Relaxed point defects in NSr2FKCl (P3m1)

Each is one defect in a periodic cell, named by the atoms that it adds and removes. Nearby atoms may have rearranged, and its site needn't be the most stable one. Unless it was free, the lattice is the bulk crystal's, which may come from another functional.

One interstitial N atom (Cl9F9K9N10Sr18, charge -2, atomic moments summing to 0.8 μB), loosely relaxed in r2SCAN:
55
Lattice="-11.6024 0 0 -5.8012 -10.048 0 -5.8012 3.3493 10.0787" pbc="T T T"
N -9.65 -3.294 0.036
N -5.817 -3.29 0.028
N -1.929 -3.281 0.023
Sr -13.532 -7.638 1.2
Sr -9.618 -7.736 1.285
Sr -5.844 -7.727 1.278
Sr -1.932 -0.984 1.336
Sr -11.573 -4.361 1.366
Sr -3.893 -4.358 1.362
Sr -7.73 -4.35 1.372
Sr -9.554 -0.764 1.484
Sr -5.936 -0.765 1.492
N -7.758 0.664 2.778
F -13.536 -5.522 2.919
F -16.423 -8.978 3.011
F -10.691 -8.968 3.014
F -7.749 -8.947 2.97
F -9.698 -5.575 2.992
F -5.766 -5.578 2.986
F -11.688 -2.255 3.053
F -3.774 -2.261 3.056
F -7.717 -2.541 3.153
K -15.323 -7.082 4.311
K -11.746 -7.051 4.325
K -7.73 -6.719 4.446
K -13.533 -3.449 4.502
K -9.747 -3.392 4.487
K -5.704 -3.404 4.494
K -15.257 -0.14 4.663
K -11.827 -0.144 4.675
K -7.722 -0.36 4.902
Cl -17.406 -7.822 6.547
Cl -9.664 -7.821 6.542
Cl -15.442 -4.602 6.472
Cl -11.617 -4.588 6.474
Cl -7.732 -4.381 6.508
Cl -13.541 -1.278 6.719
Cl -17.235 -1.188 6.682
Cl -9.826 -1.179 6.676
Cl -7.732 2.139 6.66
Sr -21.282 -5.506 8.646
Sr -17.383 -5.5 8.644
Sr -13.537 -5.536 8.667
Sr -19.336 -2.11 8.721
Sr -15.447 -2.167 8.787
Sr -11.619 -2.159 8.781
Sr -17.351 1.214 8.802
Sr -13.541 1.196 8.765
Sr -9.714 1.214 8.803
N -19.33 -6.595 9.819
N -15.464 -6.607 9.999
N -11.609 -6.604 9.993
N -13.533 -3.288 10.035
N -17.382 -3.237 10.024
N -9.687 -3.238 10.02

One interstitial K atom (Cl9F9K10N9Sr18, charge +1), loosely relaxed in r2SCAN:
55
Lattice="-11.6024 0 0 -5.8012 -10.048 0 -5.8012 3.3493 10.0787" pbc="T T T"
N -11.602 -6.702 0
N -15.486 -6.715 0.063
N -7.714 -6.716 0.066
N -13.534 -3.324 0.065
N -9.669 -3.323 0.064
N -11.6 -0.003 0.078
N -7.757 -0.013 0.064
N -3.841 -0.013 0.064
Sr -7.707 -4.452 1.337
Sr -3.894 -4.453 1.336
Sr -5.8 -1.152 1.334
Sr -13.52 -7.81 1.371
Sr -9.681 -7.81 1.371
Sr -5.8 -7.845 1.441
Sr -11.6 -4.482 1.366
Sr -9.691 -1.104 1.444
Sr -1.911 -1.105 1.443
F -15.457 -8.923 3.03
F -11.602 -8.867 2.962
F -7.748 -8.923 3.03
F -13.485 -5.612 2.959
F -9.717 -5.609 2.961
F -5.801 -5.522 2.985
F -11.603 -2.251 3.028
F -7.679 -2.266 2.983
F -3.918 -2.263 2.984
K -11.603 -0.001 4.299
K -15.392 -6.625 4.446
K -7.809 -6.624 4.447
K -13.563 -3.454 4.446
K -9.64 -3.451 4.447
K -7.632 0.029 4.445
K -3.971 0.028 4.445
K -11.601 -6.697 4.548
K -5.799 -3.352 4.619
Cl -17.4 -7.472 6.389
Cl -13.842 -1.293 6.388
Cl -9.362 -1.29 6.387
Cl -13.546 -7.822 6.587
Cl -9.657 -7.823 6.586
Cl -15.434 -4.489 6.638
Cl -7.769 -4.489 6.637
Cl -11.601 -4.449 6.587
Cl -5.8 -1.077 6.634
K -11.602 -0.008 7.277
Sr -21.269 -5.583 8.791
Sr -17.402 -5.571 8.765
Sr -13.535 -5.582 8.79
Sr -19.32 -2.239 8.761
Sr -15.485 -2.241 8.764
Sr -17.404 1.11 8.787
Sr -13.73 1.228 8.849
Sr -9.474 1.227 8.849
Sr -11.601 -2.462 8.856
N -11.602 -0.001 9.932

One interstitial Sr atom (Cl9F9K9N9Sr19, charge +2), relaxed in r2SCAN:
55
Lattice="-11.6024 0 0 -5.8012 -10.048 0 -5.8012 3.3493 10.0787" pbc="T T T"
N -17.361 -10.025 0.046
N -13.587 -10.019 0.043
N -15.468 -6.756 0.044
Sr -15.476 -8.935 1.124
Sr -9.673 -7.817 1.297
Sr -11.602 -4.468 1.297
Sr -7.734 -4.465 1.297
Sr -3.872 -4.447 1.321
Sr -5.785 -1.128 1.321
Sr -1.951 -1.127 1.324
Sr -13.075 -7.551 1.426
Sr -6.268 -7.547 1.434
Sr -9.67 -1.653 1.436
F -3.87 -2.232 2.935
F -11.526 -8.84 2.96
F -7.82 -8.839 2.961
F -13.424 -5.562 2.958
F -9.671 -5.582 2.962
F -5.919 -5.558 2.963
F -11.563 -2.348 2.964
F -7.775 -2.347 2.964
F -9.669 1.114 3.468
K -13.556 -3.339 4.485
K -5.783 -3.338 4.484
K -3.869 -0.022 4.485
K -11.572 -6.68 4.559
K -7.773 -6.679 4.56
K -15.47 -6.634 4.554
K -9.67 -3.391 4.561
K -11.661 -0.034 4.554
K -7.679 -0.034 4.556
Cl -17.427 -7.803 6.584
Cl -13.518 -7.802 6.588
Cl -15.47 -4.456 6.576
Cl -11.649 -4.44 6.563
Cl -7.686 -4.438 6.56
Cl -13.547 -1.123 6.575
Cl -9.672 -1.144 6.585
Cl -5.792 -1.123 6.576
Cl -3.869 2.179 6.564
Sr -21.266 -5.575 8.406
Sr -15.47 -2.231 8.636
Sr -17.389 -5.599 8.688
Sr -13.55 -5.597 8.692
Sr -19.345 -2.21 8.686
Sr -11.597 -2.214 8.69
Sr -17.426 1.11 8.691
Sr -13.516 1.111 8.686
Sr -9.67 1.114 8.685
N -17.353 -3.318 10.007
N -13.589 -3.317 10.013
N -15.468 -0.058 10.013
N -15.473 -6.689 10.06
N -11.616 -0.005 10.056
N -7.727 -0.009 10.063

F in place of one N atom (Cl9F10K9N8Sr18, charge +2), loosely relaxed in r2SCAN:
54
Lattice="-11.6024 0 0 -5.8012 -10.048 0 -5.8012 3.3493 10.0787" pbc="T T T"
N -5.799 -3.35 0.017
N -1.902 -3.292 -0.001
N -3.801 -0.008 0.002
Sr -7.735 -4.468 1.327
Sr -3.866 -4.473 1.327
Sr -5.806 -1.118 1.328
Sr -13.523 -7.814 1.375
Sr -9.669 -7.816 1.369
Sr -5.801 -7.67 1.404
Sr -11.602 -4.476 1.369
Sr -9.535 -1.194 1.405
Sr -2.057 -1.194 1.408
F -15.535 -8.973 2.927
F -7.678 -8.971 2.926
F -11.608 -2.155 2.925
F -3.821 -2.205 2.95
F -11.603 -8.936 2.983
F -13.539 -5.58 2.983
F -9.663 -5.579 2.983
F -5.799 -5.641 2.952
F -7.783 -2.207 2.956
K -15.447 -6.725 4.532
K -11.602 -6.7 4.513
K -7.758 -6.723 4.531
K -13.508 -3.359 4.533
K -9.7 -3.36 4.531
K -5.799 -3.352 4.473
K -11.606 -0.002 4.545
K -7.744 0.029 4.531
K -3.862 0.027 4.534
Cl -17.403 -7.801 6.587
Cl -13.497 -7.796 6.631
Cl -9.706 -7.797 6.632
Cl -15.488 -4.457 6.58
Cl -11.603 -4.51 6.631
Cl -7.715 -4.456 6.581
Cl -13.551 -1.128 6.588
Cl -9.658 -1.126 6.584
Cl -5.802 -1.143 6.58
Sr -17.395 -5.583 8.741
Sr -21.161 -5.518 8.673
Sr -13.652 -5.522 8.683
Sr -19.337 -2.231 8.74
Sr -15.474 -2.239 8.74
Sr -11.598 -2.224 8.694
Sr -17.406 0.98 8.678
Sr -13.526 1.109 8.694
Sr -9.674 1.109 8.692
F -23.199 -6.694 10.076
N -19.405 -6.696 10.07
N -21.302 -3.411 10.075
N -17.405 -3.351 10.073
N -13.5 -3.406 10.073
N -15.502 0.055 10.072

F in place of one K atom (Cl9F10K8N9Sr18, charge -2), loosely relaxed in r2SCAN:
54
Lattice="-11.6024 0 0 -5.8012 -10.048 0 -5.8012 3.3493 10.0787" pbc="T T T"
N -15.469 -6.708 0.032
N -13.532 -3.379 0
N -7.728 -0.019 0.024
N -3.883 -0.007 -0.001
N -5.802 -3.357 0.05
Sr -9.681 -7.805 1.316
Sr -11.585 -4.501 1.322
Sr -7.754 -4.491 1.349
Sr -5.844 -7.862 1.416
Sr -13.537 -7.839 1.358
Sr -3.867 -4.47 1.385
Sr -9.713 -1.149 1.411
Sr -5.789 -1.135 1.39
Sr -1.907 -1.121 1.371
F -7.89 -8.363 2.839
F -11.205 -2.648 2.826
F -15.31 -8.861 2.891
F -4.064 -2.369 2.949
F -11.623 -8.921 3.032
F -13.531 -5.611 3.026
F -9.643 -5.565 3.029
F -5.789 -5.586 3.041
F -7.727 -2.242 3.043
F -13.147 -0.884 3.646
K -15.503 -6.798 4.515
K -11.583 -6.691 4.492
K -5.804 -3.364 4.543
K -13.381 -3.165 4.502
K -7.821 -0.003 4.519
K -3.626 0.045 4.51
K -7.671 -6.677 4.634
K -9.629 -3.316 4.622
Cl -15.424 -4.494 6.527
Cl -5.786 -1.081 6.528
Cl -17.373 -7.838 6.646
Cl -13.511 -7.814 6.589
Cl -9.684 -7.786 6.61
Cl -11.583 -4.504 6.611
Cl -7.713 -4.455 6.64
Cl -9.664 -1.101 6.643
Cl -13.534 -1.125 6.766
Sr -17.408 -5.607 8.748
Sr -19.358 -2.237 8.749
Sr -15.463 -2.243 8.697
Sr -21.271 -5.594 8.793
Sr -13.535 -5.581 8.755
Sr -11.592 -2.236 8.759
Sr -17.386 1.094 8.754
Sr -13.529 1.103 8.753
Sr -9.678 1.09 8.761
N -17.418 -3.366 10.036
N -13.534 -3.342 10.04
N -15.449 -0.025 10.04
N -17.392 3.343 10.07

F in place of one Sr atom (Cl9F10K9N9Sr17, charge -1, atomic moments summing to 1.4 μB), relaxed in r2SCAN:
54
Lattice="-11.6024 0 0 -5.8012 -10.048 0 -5.8012 3.3493 10.0787" pbc="T T T"
N -11.677 -6.699 0.042
N -13.55 -3.338 0.047
N -9.707 -3.285 0.045
N -7.714 -0.014 0.032
N -5.788 -3.356 0.057
N -3.859 -0.01 0.053
Sr -13.497 -7.859 1.414
Sr -9.628 -7.777 1.382
Sr -11.609 -4.466 1.379
Sr -7.752 -4.524 1.378
Sr -3.891 -4.434 1.404
Sr -9.609 -1.128 1.415
Sr -5.799 -1.118 1.388
Sr -1.981 -1.111 1.407
F -3.857 -2.234 3.042
F -11.64 -8.955 3.069
F -13.535 -5.581 3.052
F -9.69 -5.573 3.067
F -5.772 -5.31 3.093
F -11.608 -2.239 3.054
F -7.742 -2.186 3.065
F -9.469 0.998 3.082
F -2.144 0.959 3.095
K -7.635 -6.753 4.365
K -15.547 -6.738 4.41
K -11.605 0.078 4.412
K -11.608 -6.718 4.546
K -9.66 -3.34 4.545
K -13.535 -3.356 4.556
K -5.807 -3.279 4.583
K -7.735 -0.003 4.613
K -3.922 -0.027 4.584
Cl -17.414 -7.812 6.594
Cl -13.57 -7.764 6.611
Cl -9.626 -7.798 6.585
Cl -15.465 -4.498 6.594
Cl -11.59 -4.476 6.552
Cl -7.727 -4.508 6.585
Cl -13.504 -1.113 6.594
Cl -9.729 -1.119 6.612
Cl -5.841 -1.09 6.59
Sr -19.273 -2.18 8.705
Sr -15.554 -2.179 8.712
Sr -17.414 1.038 8.705
Sr -21.229 -5.607 8.764
Sr -17.369 -5.571 8.778
Sr -13.531 1.074 8.778
Sr -9.671 1.115 8.758
Sr -13.461 -5.46 8.893
Sr -11.672 -2.361 8.891
F -11.439 -4.562 9.687
N -20.942 -3.197 10.021
N -13.887 -3.151 10.029
N -17.376 2.991 10.016

F in place of one Sr atom (Cl9F10K9N9Sr17, charge -3), loosely relaxed in r2SCAN:
54
Lattice="-11.6024 0 0 -5.8012 -10.048 0 -5.8012 3.3493 10.0787" pbc="T T T"
Sr -9.544 -7.829 1.216
Sr -13.501 -7.845 1.295
Sr -11.479 -4.469 1.261
Sr -7.682 -4.521 1.277
Sr -3.8 -4.539 1.3
Sr -9.65 -1.077 1.258
Sr -5.762 -1.125 1.298
Sr -1.803 -1.098 1.274
F -9.587 -5.081 2.874
F -6.091 0.837 2.9
F -13.544 -5.59 3
F -5.733 -5.313 3.023
F -11.499 -2.262 2.962
F -3.838 -2.254 2.974
F -7.678 -2.213 2.982
F -9.399 0.92 3.037
F -13.396 0.598 3.071
F -9.686 -7.7 3.543
K -15.543 -6.799 4.251
K -7.57 -6.793 4.306
K -13.491 -3.319 4.411
K -11.424 -0.014 4.436
K -3.868 0.052 4.446
K -11.613 -6.659 4.517
K -5.749 -3.272 4.472
K -9.581 -3.239 4.547
K -7.701 -0.093 4.589
Cl -15.399 -4.549 6.44
Cl -17.319 -7.845 6.513
Cl -13.567 -7.798 6.499
Cl -7.659 -4.511 6.489
Cl -11.552 -4.419 6.536
Cl -13.434 -1.118 6.486
Cl -5.728 -1.132 6.506
Cl -9.584 -7.762 6.641
Cl -9.644 -1.115 6.635
Sr -15.423 -2.22 8.604
Sr -17.343 1.066 8.615
Sr -17.344 -5.602 8.677
Sr -19.218 -2.239 8.678
Sr -13.478 1.093 8.69
Sr -9.598 1.103 8.734
Sr -21.3 -5.535 8.81
Sr -13.366 -5.542 8.802
Sr -11.535 -2.357 8.844
N -21.009 -3.254 9.922
N -13.654 -3.236 9.863
N -17.338 3.12 9.868
N -19.28 -6.71 9.985
N -15.411 -6.723 10.001
N -17.332 -3.387 10.025
N -19.28 -0.025 10.049
N -15.409 0.002 9.975
N -11.529 -0.017 10.027

F in place of one Sr atom (Cl9F10K9N9Sr17, charge -2, atomic moments summing to 0.7 μB), loosely relaxed in r2SCAN:
54
Lattice="-11.6024 0 0 -5.8012 -10.048 0 -5.8012 3.3493 10.0787" pbc="T T T"
Sr -9.551 -7.818 1.237
Sr -13.449 -7.914 1.332
Sr -11.496 -4.464 1.295
Sr -7.694 -4.502 1.297
Sr -3.832 -4.439 1.336
Sr -9.647 -1.09 1.275
Sr -5.754 -1.115 1.303
Sr -1.802 -1.09 1.284
F -9.596 -5.104 2.855
F -11.498 -2.27 2.95
F -3.838 -2.291 2.936
F -6.091 0.847 2.88
F -13.547 -5.589 2.968
F -5.704 -5.308 3.002
F -7.679 -2.211 2.964
F -9.384 0.958 3.019
F -13.386 0.573 3.062
F -9.667 -7.722 3.551
K -15.516 -6.774 4.302
K -7.568 -6.785 4.305
K -13.482 -3.32 4.424
K -11.421 -0.013 4.431
K -3.864 0.036 4.439
K -11.587 -6.655 4.506
K -9.581 -3.264 4.533
K -5.755 -3.283 4.488
K -7.698 -0.077 4.585
Cl -17.329 -7.845 6.521
Cl -13.544 -7.798 6.507
Cl -15.397 -4.514 6.464
Cl -7.664 -4.505 6.515
Cl -13.443 -1.123 6.512
Cl -21.187 -7.798 6.64
Cl -11.547 -4.418 6.555
Cl -5.766 -1.153 6.555
Cl -9.626 -1.13 6.633
Sr -15.43 -2.221 8.615
Sr -17.342 1.077 8.618
Sr -21.252 -5.627 8.726
Sr -17.325 -5.601 8.657
Sr -19.263 -2.255 8.709
Sr -13.492 1.097 8.679
Sr -9.59 1.12 8.7
Sr -13.358 -5.534 8.792
Sr -11.589 -2.262 8.763
N -21.079 -3.292 9.944
N -13.626 -3.216 9.86
N -17.305 3.146 9.854
N -19.272 -6.707 9.981
N -15.401 -6.717 10.013
N -17.386 -3.38 10.023
N -19.303 -0.063 10.038
N -15.421 -0.001 9.975
N -11.528 -0.006 10.026

Cl in place of one N atom (Cl10F9K9N8Sr18, charge +2), loosely relaxed in r2SCAN:
54
Lattice="-11.6024 0 0 -5.8012 -10.048 0 -5.8012 3.3493 10.0787" pbc="T T T"
N -7.72 -6.731 0
N -3.887 -6.726 -0.001
N -9.679 -3.318 0.001
N -5.802 -3.348 0.015
N -7.768 -0.011 0.001
Sr -7.734 -4.472 1.324
Sr -3.866 -4.468 1.324
Sr -5.79 -1.114 1.324
Sr -13.526 -7.817 1.38
Sr -9.668 -7.823 1.39
Sr -5.8 -7.554 1.445
Sr -11.602 -4.474 1.383
Sr -9.444 -1.245 1.446
Sr -2.161 -1.251 1.451
F -15.494 -8.95 2.949
F -7.711 -8.947 2.945
F -11.617 -2.2 2.943
F -11.609 -8.936 2.991
F -13.539 -5.584 2.986
F -9.662 -5.577 2.99
F -5.799 -5.599 2.984
F -7.747 -2.227 2.979
F -3.857 -2.228 2.987
K -5.803 -3.351 4.438
K -15.44 -6.721 4.544
K -11.601 -6.699 4.52
K -7.765 -6.72 4.543
K -13.508 -3.37 4.545
K -9.7 -3.364 4.541
K -11.605 -0.002 4.504
K -7.741 0.031 4.543
K -3.867 0.033 4.541
Cl -15.539 -4.432 6.541
Cl -7.666 -4.428 6.536
Cl -5.802 -1.198 6.537
Cl -17.402 -7.805 6.58
Cl -13.497 -7.798 6.642
Cl -9.704 -7.797 6.641
Cl -11.6 -4.51 6.641
Cl -13.548 -1.126 6.579
Cl -9.66 -1.124 6.581
Sr -21.032 -5.449 8.621
Sr -13.764 -5.449 8.614
Sr -17.4 0.841 8.617
Sr -17.41 -5.585 8.744
Sr -19.333 -2.236 8.745
Sr -15.471 -2.231 8.74
Sr -11.605 -2.223 8.687
Sr -13.526 1.106 8.679
Sr -9.678 1.107 8.685
N -15.432 -6.7 10.07
Cl -11.603 -6.701 10.063
N -17.398 -3.351 10.072
N -7.719 0.031 10.077

Cl in place of one K atom (Cl10F9K8N9Sr18, charge -2), loosely relaxed in r2SCAN:
54
Lattice="-11.6024 0 0 -5.8012 -10.048 0 -5.8012 3.3493 10.0787" pbc="T T T"
N -15.476 -6.712 0.014
N -1.952 -3.363 0.01
N -7.744 -0.017 0.009
N -3.881 -0.029 0.003
N -5.816 -3.359 0.109
Sr -13.52 -7.82 1.309
Sr -9.763 -7.795 1.262
Sr -11.618 -4.558 1.277
Sr -7.79 -4.506 1.367
Sr -3.872 -4.514 1.386
Sr -5.834 -1.099 1.39
Sr -1.937 -1.131 1.389
Sr -5.871 -7.921 1.467
Sr -9.792 -1.126 1.471
F -15.119 -8.749 2.845
F -11.428 -2.812 2.849
F -8.183 -8.472 2.865
F -11.628 -8.948 3.011
F -13.555 -5.603 3.006
F -9.663 -5.57 3.006
F -7.747 -2.236 3.047
F -3.826 -2.218 3.041
F -5.8 -5.598 3.051
Cl -11.812 -0.099 3.77
K -15.554 -6.861 4.539
K -11.601 -6.706 4.477
K -5.769 -3.338 4.483
K -13.36 -3.138 4.522
K -7.893 -0.01 4.541
K -3.588 0.035 4.524
K -7.662 -6.763 4.604
K -9.688 -3.27 4.59
Cl -15.421 -4.488 6.491
Cl -5.784 -1.08 6.496
Cl -13.53 -7.819 6.593
Cl -9.696 -7.802 6.607
Cl -11.601 -4.506 6.606
Cl -7.723 -4.462 6.566
Cl -13.536 -1.125 6.747
Cl -9.691 -1.121 6.692
Cl -11.607 2.206 6.708
Sr -17.427 -5.624 8.705
Sr -13.55 -5.601 8.747
Sr -19.393 -2.233 8.697
Sr -15.475 -2.244 8.682
Sr -17.419 1.104 8.747
Sr -21.302 -5.607 8.785
Sr -11.616 -2.26 8.804
Sr -13.568 1.103 8.798
Sr -9.698 1.082 8.78
N -17.449 -3.368 9.934
N -13.564 -3.366 10.058
N -15.493 -0.028 10.058
N -5.826 3.331 10.063

Cl in place of one Sr atom (Cl10F9K9N9Sr17, charge -1), relaxed in r2SCAN:
54
Lattice="-11.6024 0 0 -5.8012 -10.048 0 -5.8012 3.3493 10.0787" pbc="T T T"
N -11.662 -6.716 0.02
N -13.567 -3.39 0.014
N -9.677 -3.359 0.031
N -3.883 -0.014 0.007
Cl -16.338 -7.132 1.186
Sr -9.572 -7.805 1.316
Sr -11.587 -4.472 1.345
Sr -5.818 -1.129 1.344
Sr -1.868 -1.029 1.318
Sr -13.46 -7.887 1.393
Sr -7.723 -4.556 1.36
Sr -3.859 -4.34 1.384
Sr -9.722 -1.083 1.355
F -11.67 -8.945 3.017
F -13.568 -5.595 3.002
F -9.705 -5.609 3.018
F -3.908 -2.301 3.02
F -11.624 -2.243 3.016
F -7.714 -2.211 3.021
F -2.18 0.966 3.082
F -6.023 -5.283 3.211
F -9.455 0.826 3.164
K -15.622 -6.772 4.33
K -7.73 -6.773 4.443
K -11.628 0.064 4.408
K -11.637 -6.707 4.519
K -13.542 -3.372 4.522
K -9.645 -3.346 4.481
K -3.967 -0.067 4.536
K -5.843 -3.267 4.616
K -7.681 -0.077 4.622
Cl -13.601 -7.787 6.53
Cl -15.472 -4.535 6.528
Cl -13.534 -1.11 6.546
Cl -17.431 -7.836 6.58
Cl -9.676 -7.836 6.553
Cl -11.579 -4.462 6.585
Cl -7.789 -4.509 6.603
Cl -9.729 -1.15 6.593
Cl -5.827 -1.136 6.626
Sr -17.385 -5.578 8.726
Sr -19.302 -2.215 8.729
Sr -15.525 -2.218 8.686
Sr -17.414 1.059 8.689
Sr -9.657 1.129 8.724
Sr -21.341 -5.682 8.781
Sr -13.458 -5.538 8.809
Sr -11.706 -2.254 8.785
Sr -13.57 1.09 8.768
N -9.499 -3.273 9.91
N -13.737 -3.249 9.9
N -5.804 3.126 9.907
N -19.347 -6.69 10.072
N -11.593 -0.026 10.076

Cl in place of one Sr atom (Cl10F9K9N9Sr17, charge -3), loosely relaxed in r2SCAN:
54
Lattice="-11.6024 0 0 -5.8012 -10.048 0 -5.8012 3.3493 10.0787" pbc="T T T"
N -11.57 -6.715 0.043
N -9.635 -3.357 0.035
N -13.52 -3.344 0.018
Sr -13.588 -7.823 1.318
Sr -9.456 -7.839 1.292
Sr -7.623 -4.622 1.287
Sr -11.564 -4.473 1.315
Sr -3.881 -4.535 1.302
Sr -5.765 -1.114 1.323
Sr -9.697 -1.035 1.303
Sr -1.849 -1.04 1.284
Cl -17.74 -7.748 2.439
F -11.651 -9.002 3.044
F -13.527 -5.586 3.009
F -9.649 -5.581 3.024
F -5.705 -4.908 3.011
F -11.59 -2.234 3.011
F -7.694 -2.182 3.032
F -3.942 -2.239 3.019
F -2.591 0.607 2.987
F -9.23 0.881 3.015
K -15.631 -6.752 4.253
K -11.612 -6.751 4.421
K -13.583 -3.33 4.425
K -9.628 -3.313 4.423
K -11.662 0.093 4.353
K -7.757 -6.652 4.558
K -5.821 -3.159 4.631
K -7.658 -0.064 4.598
K -4.088 -0.121 4.662
Cl -13.577 -7.777 6.485
Cl -9.686 -7.819 6.541
Cl -15.47 -4.513 6.487
Cl -11.575 -4.473 6.46
Cl -13.52 -1.11 6.508
Cl -9.725 -1.111 6.511
Cl -17.404 -7.816 6.583
Cl -7.755 -4.438 6.568
Cl -5.877 -1.109 6.677
Sr -13.422 -5.547 8.748
Sr -19.291 -2.216 8.729
Sr -15.497 -2.214 8.677
Sr -17.378 1.067 8.698
Sr -9.633 1.104 8.713
Sr -17.367 -5.569 8.754
Sr -21.343 -5.532 8.815
Sr -11.569 -2.334 8.779
Sr -13.526 1.096 8.756
N -13.692 -3.252 9.773
N -5.772 3.134 9.843
N -21.074 -3.26 9.891
N -19.312 -6.707 10.038
N -15.439 -6.712 9.989
N -11.576 0.005 10.018

N in place of one F atom (Cl9F8K9N10Sr18, charge -2), loosely relaxed in r2SCAN:
54
Lattice="-11.6024 0 0 -5.8012 -10.048 0 -5.8012 3.3493 10.0787" pbc="T T T"
N -13.541 -3.345 0.013
N -5.791 -3.344 0.011
N -3.864 -0.011 0.009
Sr -9.665 -7.814 1.334
Sr -11.594 -4.471 1.334
Sr -7.735 -4.473 1.334
Sr -3.864 -4.498 1.33
Sr -5.819 -1.108 1.329
Sr -1.909 -1.105 1.329
Sr -13.651 -7.889 1.415
Sr -5.677 -7.885 1.417
Sr -9.667 -0.978 1.417
N -15.468 -8.93 2.854
F -7.844 -8.951 3.002
F -11.499 -8.939 2.997
F -13.497 -5.475 3
F -5.833 -5.476 2.999
F -11.672 -2.315 2.999
F -7.659 -2.315 2.999
F -3.867 -2.228 3.021
F -9.662 -5.58 3.056
K -15.467 -6.744 4.497
K -11.653 -6.726 4.471
K -7.677 -6.732 4.471
K -13.557 -3.335 4.517
K -9.666 -3.287 4.47
K -5.778 -3.336 4.519
K -11.564 0.021 4.492
K -7.772 0.021 4.496
K -3.874 -0.021 4.517
Cl -9.668 -7.801 6.533
Cl -11.591 -4.471 6.533
Cl -7.744 -4.473 6.533
Cl -17.423 -7.805 6.624
Cl -13.512 -7.802 6.625
Cl -15.468 -4.468 6.57
Cl -13.536 -1.116 6.568
Cl -9.669 -1.144 6.624
Cl -5.803 -1.117 6.571
Sr -21.27 -5.582 8.736
Sr -17.409 -5.567 8.747
Sr -13.527 -5.564 8.747
Sr -19.322 -2.247 8.746
Sr -15.468 -2.232 8.723
Sr -11.616 -2.247 8.746
Sr -17.382 1.109 8.746
Sr -13.555 1.11 8.745
Sr -9.666 1.113 8.74
N -19.294 -6.726 9.978
N -11.641 -6.724 9.976
N -9.668 -3.302 9.977
N -17.363 -3.329 10.055
N -13.575 -3.327 10.054
N -15.466 -0.043 10.057

N in place of one F atom (Cl9F8K9N10Sr18, charge -1, atomic moments summing to 0.7 μB), loosely relaxed in r2SCAN:
54
Lattice="-11.6024 0 0 -5.8012 -10.048 0 -5.8012 3.3493 10.0787" pbc="T T T"
N -11.604 -6.702 0.019
N -1.946 -3.356 0
N -3.879 -0.01 -0.001
Sr -9.677 -7.829 1.348
Sr -11.617 -4.469 1.349
Sr -7.73 -4.467 1.346
Sr -3.883 -4.483 1.335
Sr -5.821 -1.125 1.337
Sr -1.934 -1.119 1.33
Sr -13.615 -7.859 1.411
Sr -5.752 -7.848 1.368
Sr -9.674 -1.061 1.37
N -15.419 -8.905 2.939
F -11.513 -8.958 2.998
F -7.77 -8.942 2.994
F -9.666 -5.583 3.03
F -13.519 -5.492 2.997
F -5.825 -5.51 3.001
F -11.631 -2.262 2.993
F -7.683 -2.295 3.001
F -3.87 -2.23 3.011
K -15.448 -6.672 4.516
K -11.649 -6.727 4.467
K -7.704 -6.714 4.482
K -13.54 -3.319 4.508
K -9.664 -3.318 4.482
K -5.786 -3.341 4.515
K -11.521 0.038 4.464
K -7.691 -0.004 4.515
K -3.843 -0.017 4.51
Cl -9.677 -7.813 6.539
Cl -11.604 -4.474 6.537
Cl -17.407 -7.804 6.59
Cl -13.525 -7.81 6.611
Cl -7.735 -4.47 6.552
Cl -15.468 -4.432 6.592
Cl -13.509 -1.099 6.557
Cl -9.654 -1.13 6.592
Cl -5.767 -1.135 6.595
Sr -21.285 -5.59 8.706
Sr -17.422 -5.577 8.742
Sr -13.543 -5.576 8.73
Sr -19.341 -2.253 8.74
Sr -15.475 -2.237 8.737
Sr -11.613 -2.247 8.719
Sr -17.402 1.109 8.73
Sr -13.555 1.115 8.721
Sr -9.675 1.111 8.726
N -19.336 -6.713 10.023
N -11.631 -6.715 10.013
N -9.68 -3.338 10.015
N -13.562 -3.337 10.068
N -15.472 -0.03 10.07
N -11.606 -0.001 10.066

N in place of one Cl atom (Cl8F9K9N10Sr18, charge -2), relaxed in r2SCAN:
54
Lattice="-11.6024 0 0 -5.8012 -10.048 0 -5.8012 3.3493 10.0787" pbc="T T T"
N -13.577 -10.031 0
N -11.606 -6.644 0.029
N -13.489 -3.375 0.032
N -9.713 -3.37 0.024
N -5.803 -3.386 0.004
Sr -5.801 -1.112 1.229
Sr -13.516 -7.825 1.288
Sr -9.691 -7.822 1.287
Sr -7.746 -4.446 1.29
Sr -3.862 -4.449 1.289
Sr -9.655 -1.129 1.294
Sr -1.945 -1.126 1.293
Sr -5.799 -7.818 1.368
Sr -11.6 -4.466 1.362
F -15.495 -8.921 3.034
F -11.602 -8.94 2.991
F -7.71 -8.923 3.031
F -13.546 -5.59 3.022
F -9.654 -5.591 3.028
F -5.801 -5.614 3.027
F -11.605 -2.198 3.044
F -7.723 -2.227 2.988
F -3.88 -2.228 2.985
K -11.603 -6.689 4.432
K -13.531 -3.356 4.429
K -9.677 -3.354 4.431
K -5.802 -3.38 4.449
K -3.849 0.009 4.45
K -7.756 0.011 4.451
K -11.605 0.246 4.845
K -19.112 -6.836 4.865
K -15.702 -6.836 4.865
Cl -13.425 -7.834 6.548
Cl -11.605 -4.466 6.52
Cl -15.43 -4.364 6.547
Cl -7.778 -4.363 6.547
Cl -13.607 -1.205 6.548
Cl -9.599 -1.205 6.546
Cl -5.803 -1.12 6.517
Cl -9.782 -7.835 6.55
N -11.601 2.235 6.951
Sr -17.407 -5.779 8.47
Sr -13.361 1.213 8.464
Sr -9.843 1.209 8.465
Sr -21.273 -5.58 8.714
Sr -13.535 -5.581 8.718
Sr -19.319 -2.217 8.746
Sr -11.602 -2.23 8.716
Sr -17.408 1.087 8.748
Sr -15.494 -2.219 8.751
N -11.601 -6.686 10.04
N -13.522 -3.355 10.045
N -9.681 -3.356 10.044
N -15.434 -6.683 10.077
